Relaxed structures from a DFT study of interstitial H near the interface of Al2O3 on 4H-SiC(0001)

They can include metastable forms and reference structures, such as a clean host or a free molecule. Learned potentials proposed many of the starting structures, and made any amorphous part.

A periodic cell (Al50C75H5O81Si75, charge +1), relaxed in r2SCAN:
286
Lattice="11.0974 0 0 -0.4268 11.0892 0 0.2194 0.2714 24.2736" pbc="T T T"
C 8.165 0.786 0.116
C 10.313 3.069 0.217
C 7.301 3.735 0.206
C 4.269 4.426 0.169
C 6.473 6.644 0.212
C 0.425 8.197 0.203
C 8.668 8.903 0.249
C 5.574 9.618 0.168
C 0.044 0.081 0.289
C 5.161 1.506 0.309
C 3.417 7.505 0.274
C 2.573 10.469 0.272
C 2.2 2.326 0.369
C 1.279 5.226 0.372
C 9.447 5.968 0.422
Si 4.728 6.176 0.743
Si 6.473 0.256 0.789
Si 8.594 2.51 0.781
Si 5.596 3.259 0.831
Si 6.885 8.391 0.759
Si 8.986 10.673 0.846
Si 0.445 1.831 0.875
Si 7.719 5.436 0.889
Si 1.69 7.006 0.858
Si 3.907 9.204 0.878
Si 0.859 9.887 0.873
Si 3.477 1.064 0.972
Si 2.625 4.045 0.991
Si 10.692 4.729 1.044
Si 9.903 7.688 0.978
C 6.457 0.289 2.719
C 8.589 2.513 2.721
C 5.591 3.26 2.745
C 4.73 6.22 2.699
C 6.913 8.434 2.689
C 3.459 1.051 2.82
C 0.479 1.795 2.775
C 2.607 4.016 2.843
C 7.722 5.46 2.783
C 1.742 6.959 2.777
C 9.871 7.696 2.838
C 3.881 9.203 2.762
C 0.902 9.917 2.772
C 9.012 10.659 2.752
C 10.707 4.732 2.879
Si 5.2 7.958 3.259
Si 1.742 0.551 3.412
Si 9.857 1.294 3.388
Si 6.883 2.02 3.357
Si 3.901 2.781 3.428
Si 8.987 4.223 3.426
Si 6.011 4.983 3.373
Si 3.036 5.745 3.401
Si 8.153 7.19 3.392
Si 2.173 8.688 3.399
Si 10.287 9.431 3.411
Si 7.306 10.157 3.362
Si 4.332 10.911 3.399
Si 0.897 3.502 3.455
Si 0.049 6.468 3.456
H 4.128 7.49 5.052
C 5.12 7.954 5.225
C 1.744 0.548 5.304
C 9.851 1.286 5.292
C 6.876 2.016 5.272
C 3.89 2.775 5.315
C 0.899 3.5 5.333
C 9.001 4.234 5.316
C 6.028 4.966 5.284
C 3.046 5.735 5.315
C 0.046 6.464 5.335
C 8.13 7.195 5.293
C 2.184 8.687 5.307
C 10.282 9.427 5.302
C 7.275 10.132 5.273
C 4.313 10.928 5.294
Si 6.45 0.301 5.919
Si 3.446 1.056 5.931
Si 0.463 1.772 5.94
Si 8.572 2.512 5.931
Si 5.605 3.237 5.926
Si 2.602 3.993 5.945
Si 7.732 5.466 5.933
Si 9.854 7.702 5.931
Si 6.888 8.424 5.938
Si 0.888 9.916 5.935
Si 8.996 10.65 5.921
Si 10.71 4.732 5.95
Si 4.762 6.088 5.997
Si 1.746 6.96 5.959
Si 3.851 9.266 5.961
C 6.437 0.292 7.801
C 3.453 1.042 7.812
C 0.469 1.771 7.822
C 8.563 2.514 7.818
C 5.603 3.262 7.811
C 2.607 3.998 7.827
C 10.71 4.731 7.829
C 7.728 5.479 7.811
C 4.744 6.213 7.838
C 1.75 6.947 7.834
C 9.851 7.701 7.805
C 6.848 8.424 7.805
C 3.88 9.178 7.827
C 0.897 9.901 7.817
C 8.992 10.652 7.803
Si 8.132 0.786 8.448
Si 5.167 1.534 8.437
Si 10.274 2.997 8.448
Si 8.569 8.928 8.446
Si 10.71 11.129 8.443
Si 2.178 2.271 8.458
Si 7.305 3.769 8.468
Si 4.315 4.474 8.466
Si 1.319 5.218 8.471
Si 9.433 5.981 8.455
Si 6.46 6.697 8.477
Si 3.449 7.449 8.467
Si 0.461 8.176 8.46
Si 5.588 9.666 8.473
Si 2.591 10.418 8.468
C 8.109 0.78 10.339
C 5.166 1.548 10.304
C 10.261 2.984 10.326
C 9.446 5.998 10.321
C 0.471 8.16 10.349
C 8.559 8.935 10.319
C 10.716 11.113 10.323
C 2.188 2.277 10.364
C 7.311 3.794 10.379
C 4.317 4.484 10.35
C 1.32 5.203 10.37
C 6.456 6.7 10.353
C 3.447 7.441 10.357
C 5.576 9.652 10.369
C 2.598 10.421 10.364
Si 0.464 1.758 10.915
Si 8.544 2.5 10.911
Si 5.612 3.261 10.943
Si 8.985 10.655 10.92
Si 6.396 0.293 10.989
Si 3.478 1.062 10.971
Si 2.611 3.999 10.965
Si 10.681 4.726 10.953
Si 7.778 5.537 11.049
Si 4.753 6.217 10.962
Si 1.739 6.918 10.977
Si 9.846 7.72 10.971
Si 6.863 8.422 11.01
Si 3.868 9.164 10.97
Si 0.894 9.879 10.962
H 0.497 1.709 12.388
O 10.576 4.676 12.535
H 4.721 6.194 12.452
O 6.172 0.339 12.615
O 3.622 1.148 12.643
O 8.42 2.442 12.567
O 5.593 3.192 12.609
O 2.759 4.015 12.64
O 1.824 6.873 12.636
O 9.736 7.901 12.62
O 6.9 8.289 12.606
O 3.752 9.254 12.618
O 0.878 9.679 12.602
O 9.062 10.739 12.551
O 7.996 5.705 12.676
Al 4.246 10.825 13.49
Al 3.986 2.894 13.586
Al 8.106 7.438 13.571
Al 9.349 4.126 13.673
Al 1.993 8.487 13.692
Al 10.167 9.441 13.704
Al 9.562 1.057 13.76
Al 6.897 2.371 13.768
Al 2.546 5.432 13.942
O 10.321 2.636 14.134
O 10.495 11.137 14.4
O 7.957 1.035 14.61
O 5.132 1.944 14.642
O 7.732 3.78 14.597
O 8.691 8.923 14.62
O 2.707 10.157 14.6
O 3.926 4.401 14.735
O 2.87 7.096 14.732
O 0.458 8.746 14.779
O 2.049 1.727 14.858
Al 1.107 11.099 14.873
O 1.254 4.576 14.962
Al 0.701 2.83 15.054
O 9.753 5.253 15.053
O 5.154 10.453 15.133
O 7.608 6.833 15.243
Al 7.926 5.149 15.736
Al 6.682 11.181 15.78
Al 0.126 5.515 15.985
Al 3.824 9.622 16.069
Al 8.141 8.393 16.226
Al 4.74 1.394 16.26
Al 4.44 4.414 16.421
Al 2.84 7.176 16.493
O 10.957 2.402 16.628
O 0.977 6.9 16.646
Al 0.371 8.627 16.607
O 0.591 10.703 16.609
O 6.232 4.398 16.756
O 4.529 8.011 16.822
O 2.309 8.898 16.849
O 6.4 1.387 16.896
O 7.363 10.02 16.903
O 3.472 11.132 17.024
O 4.054 2.793 17.139
O 9.7 8.468 17.15
O 8.878 5.071 17.32
O 3.253 5.548 17.268
Al 0.231 0.961 17.565
O 0.336 4.715 17.636
Al 6.85 2.957 17.687
Al 10.031 3.579 17.747
O 7.29 7.452 17.718
Al 1.918 10.46 17.854
O 8.527 2.627 18.082
Al 5.626 7.784 18.201
O 1.845 1.12 18.377
Al 1.869 5.187 18.406
Al 8.643 6.485 18.361
O 9.657 11.226 18.542
Al 3.278 2.136 18.581
O 0.576 9.083 18.611
Al 7.115 10.318 18.684
O 5.538 9.486 18.887
Al 9.894 9.088 18.971
O 10.631 2.617 19.225
O 2.377 3.577 19.203
Al 9.147 1.466 19.395
O 6.163 3.462 19.352
O 9.821 7.25 19.422
O 2.686 10.013 19.353
O 4.597 1.197 19.472
O 5.356 6.46 19.507
O 7.363 0.817 19.558
O 8.182 9.307 19.61
O 1.686 6.45 19.678
Al 4.302 10.479 19.663
O 8.133 5.515 19.768
Al 1.777 8.428 19.823
Al 6.473 5.117 19.934
Al 1.011 2.844 20.102
Al 5.926 2.045 20.442
O 3.379 8.137 20.597
Al 9.432 6.291 20.919
O 10.205 9.704 20.949
O 1.516 1.372 21.036
Al 4.421 6.892 21.041
O 9.618 1.167 21.198
O 0.675 4.185 21.182
Al 1.502 5.819 21.42
Al 8.515 9.188 21.401
O 4.51 10.337 21.43
Al 11.156 0.267 21.482
O 1.364 9.093 21.515
O 4.424 2.561 21.6
O 3.418 5.477 21.598
O 11.019 6.845 21.736
O 8.281 7.4 21.714
O 7.203 2.34 21.791
O 6.439 5.145 21.777
O 5.72 7.88 21.849
O 9.246 4.692 22.017
Al 3.024 9.337 22.026
O 7.27 10.361 21.967
Al 2.985 1.446 22.112
Al 8.259 0.945 22.37
Al 7.654 3.957 22.509
Al -0.009 8.527 22.515
Al 5.75 9.601 22.47
Al 3.937 4.067 22.602
Al 6.878 6.784 22.553
Al 10.841 4.199 22.725
O 2.75 10.966 23.027
O 0.384 0.359 23.139
O 3.509 8.051 23.124
O 9.368 9.153 23.115
O 2.601 2.819 23.171
O 1.225 5.255 23.218
H 5.354 1.772 23.488
H 9.721 6.286 23.608

A periodic cell (Al50C75H5O81Si75, charge -1), relaxed in r2SCAN:
286
Lattice="11.0974 0 0 -0.4268 11.0892 0 0.2194 0.2714 24.2736" pbc="T T T"
C 8.169 0.783 0.124
C 10.316 3.063 0.223
C 7.304 3.732 0.216
C 4.271 4.418 0.163
C 6.485 6.645 0.21
C 0.423 8.198 0.196
C 5.581 9.617 0.166
C 0.05 0.077 0.3
C 5.164 1.5 0.314
C 3.421 7.495 0.263
C 8.665 8.901 0.262
C 2.574 10.463 0.274
C 2.202 2.327 0.385
C 1.282 5.218 0.364
C 9.453 5.965 0.426
Si 6.475 0.249 0.807
Si 8.596 2.506 0.797
Si 5.595 3.255 0.844
Si 4.742 6.166 0.752
Si 6.875 8.386 0.805
Si 0.45 1.826 0.895
Si 7.723 5.439 0.904
Si 1.683 6.998 0.852
Si 3.914 9.202 0.882
Si 0.866 9.88 0.901
Si 8.992 10.667 0.863
Si 3.479 1.058 0.985
Si 2.631 4.05 1.02
Si 9.903 7.688 0.992
Si 10.699 4.727 1.054
C 4.767 6.172 2.649
C 6.467 0.287 2.726
C 8.592 2.507 2.729
C 1.68 6.941 2.722
C 6.866 8.419 2.722
C 3.886 9.248 2.725
C 3.461 1.062 2.828
C 0.485 1.793 2.787
C 5.597 3.247 2.751
C 7.731 5.456 2.79
C 9.856 7.696 2.845
C 0.921 9.895 2.788
C 9.012 10.652 2.76
C 2.617 4.048 2.861
C 10.705 4.721 2.884
Si 1.749 0.531 3.416
Si 9.862 1.288 3.395
Si 6.885 2.012 3.364
Si 3.894 2.798 3.433
Si 8.99 4.221 3.432
Si 6.014 4.978 3.372
Si 3.066 5.865 3.438
Si 0.039 6.465 3.447
Si 8.131 7.201 3.404
Si 5.069 7.905 3.381
Si 2.248 8.607 3.428
Si 10.304 9.427 3.416
Si 7.298 10.133 3.375
Si 4.335 10.91 3.398
Si 0.919 3.51 3.46
H 3.472 7.445 3.98
C 1.752 0.547 5.312
C 9.863 1.291 5.3
C 6.876 2.019 5.279
C 3.895 2.766 5.322
C 0.904 3.499 5.341
C 9 4.234 5.322
C 6.014 4.986 5.284
C 3.033 5.714 5.34
C 0.049 6.461 5.334
C 8.152 7.2 5.305
C 5.189 7.943 5.302
C 2.17 8.688 5.33
C 10.29 9.429 5.311
C 7.304 10.152 5.284
C 4.319 10.897 5.297
Si 6.451 0.292 5.912
Si 3.464 1.037 5.923
Si 0.474 1.774 5.936
Si 8.573 2.512 5.927
Si 5.605 3.262 5.917
Si 2.614 3.998 5.946
Si 10.715 4.734 5.944
Si 7.72 5.478 5.922
Si 4.744 6.221 5.934
Si 9.861 7.699 5.927
Si 6.878 8.433 5.928
Si 3.893 9.167 5.929
Si 0.9 9.911 5.938
Si 9.005 10.653 5.919
Si 1.76 6.954 5.952
C 6.443 0.291 7.806
C 3.462 1.039 7.815
C 0.477 1.772 7.827
C 8.57 2.514 7.822
C 5.609 3.265 7.813
C 2.613 3.993 7.838
C 10.715 4.732 7.833
C 7.732 5.483 7.813
C 4.749 6.218 7.831
C 1.755 6.946 7.843
C 9.863 7.703 7.813
C 6.874 8.433 7.825
C 3.888 9.173 7.832
C 0.903 9.904 7.83
C 9.004 10.655 7.812
Si 8.137 0.785 8.442
Si 5.174 1.536 8.428
Si 10.282 2.999 8.442
Si 4.325 4.491 8.448
Si 9.437 5.984 8.449
Si 8.577 8.929 8.449
Si 10.719 11.13 8.443
Si 2.189 2.269 8.454
Si 7.31 3.774 8.458
Si 1.329 5.219 8.466
Si 6.459 6.706 8.466
Si 3.464 7.446 8.463
Si 0.471 8.175 8.459
Si 5.596 9.658 8.468
Si 2.608 10.409 8.459
C 8.116 0.78 10.344
C 5.174 1.549 10.306
C 10.268 2.986 10.329
C 4.325 4.485 10.349
C 9.454 6 10.326
C 8.572 8.936 10.332
C 10.722 11.116 10.331
C 2.195 2.276 10.37
C 7.319 3.795 10.38
C 1.327 5.203 10.375
C 6.465 6.7 10.359
C 3.454 7.441 10.367
C 0.48 8.162 10.359
C 5.584 9.653 10.381
C 2.607 10.421 10.37
Si 0.471 1.76 10.914
Si 8.551 2.501 10.903
Si 5.618 3.265 10.931
Si 8.993 10.655 10.918
Si 6.402 0.294 10.988
Si 3.485 1.063 10.967
Si 2.621 4 10.956
Si 10.69 4.727 10.95
Si 7.786 5.537 11.044
Si 4.761 6.216 10.959
Si 1.749 6.918 10.976
Si 9.856 7.721 10.972
Si 6.872 8.42 11.011
Si 3.874 9.163 10.969
Si 0.903 9.883 10.961
H 0.496 1.714 12.39
O 10.589 4.673 12.537
H 4.724 6.187 12.453
O 6.179 0.352 12.624
O 3.63 1.155 12.648
O 8.427 2.444 12.569
O 5.605 3.196 12.607
O 2.769 4.018 12.641
O 1.829 6.872 12.645
O 9.746 7.897 12.63
O 6.91 8.282 12.612
O 3.749 9.255 12.627
O 0.882 9.689 12.61
O 9.067 10.738 12.556
O 8.014 5.691 12.682
Al 4.246 10.832 13.485
Al 4.006 2.907 13.569
Al 8.118 7.432 13.569
Al 9.343 4.133 13.657
Al 2.007 8.497 13.683
Al 10.165 9.447 13.698
Al 9.562 1.063 13.752
Al 6.9 2.366 13.756
Al 2.549 5.439 13.93
O 10.316 2.641 14.137
O 10.482 11.14 14.413
O 7.96 1.036 14.614
O 5.132 1.955 14.646
O 7.73 3.777 14.6
O 8.697 8.918 14.627
O 2.712 10.159 14.608
O 3.931 4.407 14.736
O 2.876 7.101 14.737
O 0.467 8.77 14.785
O 2.033 1.709 14.877
Al 1.096 11.08 14.875
O 1.26 4.574 14.963
Al 0.698 2.826 15.051
O 9.756 5.25 15.051
O 5.155 10.46 15.139
O 7.612 6.83 15.245
Al 7.934 5.146 15.734
Al 6.682 11.188 15.785
Al 0.13 5.512 15.982
Al 3.823 9.625 16.072
Al 8.139 8.393 16.229
Al 4.736 1.397 16.258
Al 4.438 4.414 16.423
Al 2.837 7.178 16.495
O 10.951 2.408 16.628
O 0.972 6.905 16.636
Al 0.367 8.633 16.613
O 0.584 10.699 16.619
O 6.228 4.396 16.764
O 4.528 8.011 16.832
O 6.396 1.393 16.898
O 2.311 8.899 16.857
O 7.361 10.021 16.903
O 3.469 11.135 17.025
O 4.049 2.795 17.144
O 9.696 8.47 17.156
O 8.884 5.078 17.317
O 3.248 5.548 17.272
Al 0.227 0.967 17.567
O 0.34 4.718 17.638
Al 6.841 2.958 17.703
Al 10.031 3.584 17.75
O 7.281 7.451 17.721
Al 1.917 10.465 17.857
O 8.523 2.641 18.09
Al 5.618 7.783 18.221
O 1.843 1.125 18.371
Al 1.871 5.186 18.419
Al 8.636 6.486 18.365
O 9.648 11.233 18.535
Al 3.278 2.134 18.59
O 0.576 9.076 18.613
Al 7.116 10.317 18.689
O 5.535 9.492 18.887
Al 9.896 9.084 18.988
O 10.634 2.615 19.218
O 2.374 3.574 19.207
Al 9.141 1.468 19.4
O 6.15 3.468 19.363
O 9.823 7.241 19.421
O 2.678 10.03 19.36
O 7.367 0.819 19.545
O 4.6 1.195 19.472
O 5.35 6.466 19.527
O 8.179 9.298 19.61
O 1.685 6.451 19.683
Al 4.3 10.474 19.681
O 8.128 5.51 19.763
Al 1.779 8.429 19.831
Al 6.466 5.125 19.954
Al 1.005 2.845 20.11
Al 5.904 2.059 20.467
O 3.393 8.152 20.577
Al 9.433 6.285 20.926
O 10.201 9.719 20.93
O 1.507 1.373 21.033
Al 4.413 6.909 21.089
O 9.612 1.178 21.198
O 0.658 4.188 21.173
Al 1.495 5.815 21.433
Al 8.518 9.191 21.411
O 4.516 10.338 21.44
Al 11.145 0.273 21.494
O 1.361 9.075 21.515
O 4.405 2.561 21.599
O 3.41 5.474 21.597
O 11.017 6.846 21.736
O 8.284 7.4 21.7
O 7.196 2.343 21.791
O 6.447 5.154 21.785
O 5.738 7.892 21.847
O 9.244 4.688 22.014
Al 3.019 9.34 22.04
O 7.272 10.373 21.953
Al 2.965 1.446 22.131
Al 8.259 0.95 22.389
Al 7.651 3.961 22.53
Al -0.005 8.519 22.543
Al 5.762 9.608 22.487
Al 3.916 4.066 22.625
Al 6.89 6.796 22.569
Al 10.838 4.192 22.738
O 2.73 10.962 23.016
O 0.376 0.364 23.144
O 3.515 8.021 23.094
O 9.362 9.151 23.11
O 2.584 2.82 23.176
O 1.225 5.237 23.208
H 5.357 1.76 23.494
H 9.726 6.286 23.612

A periodic cell (Al50C75H5O81Si75, net moment 1 μB), relaxed in r2SCAN:
286
Lattice="11.0974 0 0 -0.4268 11.0892 0 0.2194 0.2714 24.2736" pbc="T T T"
C 8.167 0.784 0.118
C 10.316 3.066 0.218
C 7.304 3.733 0.208
C 4.272 4.425 0.171
C 6.475 6.643 0.218
C 0.427 8.194 0.196
C 5.574 9.616 0.174
C 0.045 0.08 0.284
C 5.164 1.504 0.31
C 3.422 7.501 0.266
C 8.666 8.903 0.251
C 2.579 10.464 0.274
C 2.203 2.323 0.373
C 1.282 5.221 0.365
C 9.449 5.963 0.416
Si 6.475 0.252 0.799
Si 8.596 2.508 0.788
Si 5.598 3.257 0.837
Si 4.731 6.176 0.76
Si 1.696 7 0.847
Si 6.88 8.388 0.785
Si 0.448 1.828 0.881
Si 7.721 5.436 0.897
Si 3.912 9.195 0.896
Si 0.863 9.888 0.866
Si 8.989 10.67 0.851
Si 3.481 1.059 0.977
Si 2.628 4.042 0.997
Si 10.695 4.728 1.048
Si 9.9 7.684 0.971
C 6.46 0.285 2.721
C 8.591 2.511 2.722
C 5.595 3.257 2.746
C 4.731 6.213 2.702
C 1.76 6.939 2.745
C 6.893 8.428 2.709
C 0.91 9.936 2.749
C 3.467 1.048 2.822
C 0.482 1.796 2.776
C 2.611 4.01 2.844
C 7.723 5.457 2.784
C 9.85 7.69 2.818
C 3.879 9.192 2.772
C 9.014 10.657 2.751
C 10.71 4.733 2.879
Si 1.749 0.554 3.412
Si 9.86 1.291 3.391
Si 6.885 2.017 3.361
Si 3.906 2.777 3.431
Si 8.99 4.225 3.429
Si 6.011 4.984 3.384
Si 3.044 5.743 3.409
Si 8.144 7.191 3.401
Si 5.174 7.938 3.354
Si 2.162 8.675 3.404
Si 10.3 9.421 3.411
Si 7.309 10.151 3.373
Si 4.335 10.897 3.408
Si 0.901 3.504 3.458
Si 0.057 6.485 3.455
H 0.506 8.193 4.14
C 1.754 0.548 5.304
C 9.863 1.294 5.293
C 6.876 2.021 5.273
C 3.897 2.768 5.315
C 0.906 3.5 5.334
C 9 4.236 5.317
C 6.015 4.987 5.285
C 3.04 5.732 5.306
C 0.051 6.456 5.346
C 8.151 7.201 5.297
C 5.173 7.939 5.268
C 2.191 8.68 5.316
C 10.289 9.434 5.313
C 7.303 10.153 5.277
C 4.322 10.898 5.298
Si 6.455 0.297 5.913
Si 3.465 1.04 5.926
Si 0.474 1.774 5.937
Si 8.574 2.514 5.927
Si 5.608 3.262 5.919
Si 2.616 4.002 5.938
Si 10.712 4.725 5.949
Si 7.723 5.477 5.925
Si 4.747 6.221 5.924
Si 9.855 7.699 5.938
Si 6.874 8.433 5.918
Si 3.904 9.173 5.926
Si 0.906 9.916 5.943
Si 9.001 10.661 5.922
Si 1.764 6.951 5.956
C 6.445 0.293 7.801
C 3.464 1.041 7.81
C 0.479 1.772 7.822
C 8.571 2.516 7.817
C 5.611 3.266 7.808
C 2.616 3.999 7.824
C 10.716 4.731 7.832
C 7.734 5.484 7.808
C 4.748 6.221 7.816
C 1.76 6.946 7.836
C 9.862 7.703 7.812
C 6.87 8.433 7.809
C 3.891 9.172 7.822
C 0.909 9.903 7.823
C 9.005 10.657 7.808
Si 8.139 0.787 8.443
Si 5.176 1.538 8.428
Si 2.192 2.273 8.449
Si 10.282 2.997 8.443
Si 4.327 4.494 8.444
Si 8.575 8.93 8.446
Si 10.721 11.131 8.442
Si 7.311 3.775 8.459
Si 1.33 5.22 8.465
Si 9.438 5.983 8.451
Si 6.459 6.707 8.46
Si 3.467 7.447 8.462
Si 0.473 8.175 8.457
Si 5.598 9.661 8.464
Si 2.612 10.411 8.457
C 8.118 0.781 10.339
C 5.176 1.55 10.3
C 10.27 2.985 10.325
C 4.327 4.487 10.34
C 9.456 6 10.322
C 6.465 6.702 10.349
C 8.571 8.937 10.324
C 10.726 11.116 10.325
C 2.198 2.279 10.36
C 7.321 3.796 10.375
C 1.329 5.204 10.368
C 3.456 7.442 10.36
C 0.482 8.162 10.351
C 5.585 9.654 10.372
C 2.61 10.422 10.362
Si 0.475 1.761 10.911
Si 8.552 2.502 10.903
Si 5.62 3.266 10.929
Si 10.691 4.727 10.949
Si 8.995 10.656 10.916
Si 6.404 0.295 10.985
Si 3.488 1.064 10.963
Si 2.624 4.002 10.953
Si 7.786 5.539 11.041
Si 4.763 6.218 10.955
Si 1.751 6.918 10.972
Si 9.856 7.721 10.968
Si 6.872 8.422 11.005
Si 3.877 9.164 10.966
Si 0.906 9.882 10.957
H 0.507 1.715 12.386
H 4.729 6.188 12.447
O 10.587 4.674 12.533
O 6.18 0.349 12.617
O 3.63 1.154 12.641
O 8.43 2.444 12.565
O 5.605 3.196 12.601
O 2.771 4.018 12.634
O 1.831 6.871 12.637
O 9.746 7.899 12.622
O 6.909 8.285 12.605
O 3.754 9.255 12.62
O 0.886 9.687 12.603
O 9.07 10.739 12.55
O 8.008 5.698 12.675
Al 4.249 10.831 13.482
Al 4.006 2.905 13.568
Al 8.116 7.434 13.565
Al 9.35 4.128 13.66
Al 2.006 8.492 13.681
Al 10.168 9.444 13.696
Al 9.565 1.06 13.753
Al 6.903 2.367 13.756
Al 2.551 5.435 13.929
O 10.322 2.638 14.134
O 10.489 11.137 14.408
O 7.962 1.035 14.609
O 5.137 1.952 14.639
O 7.735 3.777 14.595
O 8.697 8.919 14.62
O 2.714 10.156 14.602
O 3.933 4.404 14.73
O 2.877 7.098 14.731
O 0.467 8.76 14.778
O 2.04 1.709 14.871
Al 1.102 11.082 14.87
O 1.262 4.572 14.959
O 9.758 5.25 15.049
Al 0.704 2.824 15.05
O 5.156 10.46 15.134
O 7.615 6.831 15.241
Al 7.934 5.146 15.73
Al 6.686 11.185 15.779
Al 0.133 5.51 15.977
Al 3.826 9.623 16.067
Al 8.144 8.392 16.223
Al 4.74 1.392 16.251
Al 4.441 4.411 16.416
Al 2.841 7.175 16.489
O 10.957 2.402 16.627
O 0.977 6.901 16.636
Al 0.372 8.628 16.604
O 0.589 10.694 16.612
O 6.232 4.396 16.756
O 4.533 8.01 16.822
O 6.399 1.389 16.894
O 2.314 8.896 16.851
O 7.366 10.02 16.9
O 3.473 11.132 17.023
O 4.053 2.791 17.135
O 9.701 8.467 17.151
O 8.881 5.07 17.316
O 3.253 5.546 17.266
Al 0.231 0.958 17.559
O 0.34 4.715 17.633
Al 6.848 2.957 17.689
Al 10.033 3.579 17.745
O 7.289 7.45 17.717
Al 1.921 10.459 17.853
O 8.527 2.63 18.081
Al 5.625 7.781 18.205
O 1.845 1.118 18.371
Al 1.873 5.184 18.407
Al 8.641 6.482 18.36
O 9.656 11.228 18.537
Al 3.28 2.131 18.578
O 0.579 9.077 18.612
Al 7.118 10.315 18.683
O 5.539 9.486 18.884
Al 9.897 9.082 18.976
O 10.632 2.619 19.224
O 2.378 3.572 19.2
Al 9.146 1.466 19.394
O 6.16 3.462 19.353
O 9.822 7.243 19.419
O 2.687 10.017 19.353
O 7.366 0.816 19.549
O 4.6 1.195 19.47
O 5.356 6.46 19.512
O 8.183 9.302 19.609
O 1.689 6.446 19.678
Al 4.305 10.476 19.667
O 8.132 5.511 19.764
Al 1.781 8.426 19.825
Al 6.471 5.118 19.941
Al 1.011 2.841 20.102
Al 5.92 2.048 20.449
O 3.387 8.139 20.589
Al 9.432 6.286 20.92
O 10.206 9.704 20.939
O 1.517 1.369 21.03
Al 4.423 6.897 21.058
O 9.615 1.165 21.193
O 0.673 4.182 21.177
Al 1.502 5.813 21.422
Al 8.516 9.187 21.404
O 4.517 10.334 21.43
Al 11.154 0.266 21.479
O 1.367 9.086 21.514
O 4.422 2.56 21.598
O 3.419 5.474 21.597
O 11.021 6.843 21.731
O 8.284 7.396 21.711
O 7.204 2.339 21.788
O 6.443 5.146 21.779
O 5.733 7.883 21.846
O 9.248 4.687 22.011
Al 3.027 9.337 22.029
O 7.269 10.362 21.963
Al 2.983 1.444 22.117
Al 8.26 0.944 22.377
Al 7.655 3.956 22.516
Al -0.006 8.522 22.52
Al 5.754 9.601 22.482
Al 3.936 4.066 22.611
Al 6.884 6.786 22.565
Al 10.842 4.194 22.729
O 2.755 10.962 23.022
O 0.383 0.368 23.133
O 3.526 8.043 23.11
O 9.366 9.156 23.109
O 2.6 2.817 23.17
O 1.226 5.246 23.211
H 5.359 1.767 23.489
H 9.721 6.274 23.601
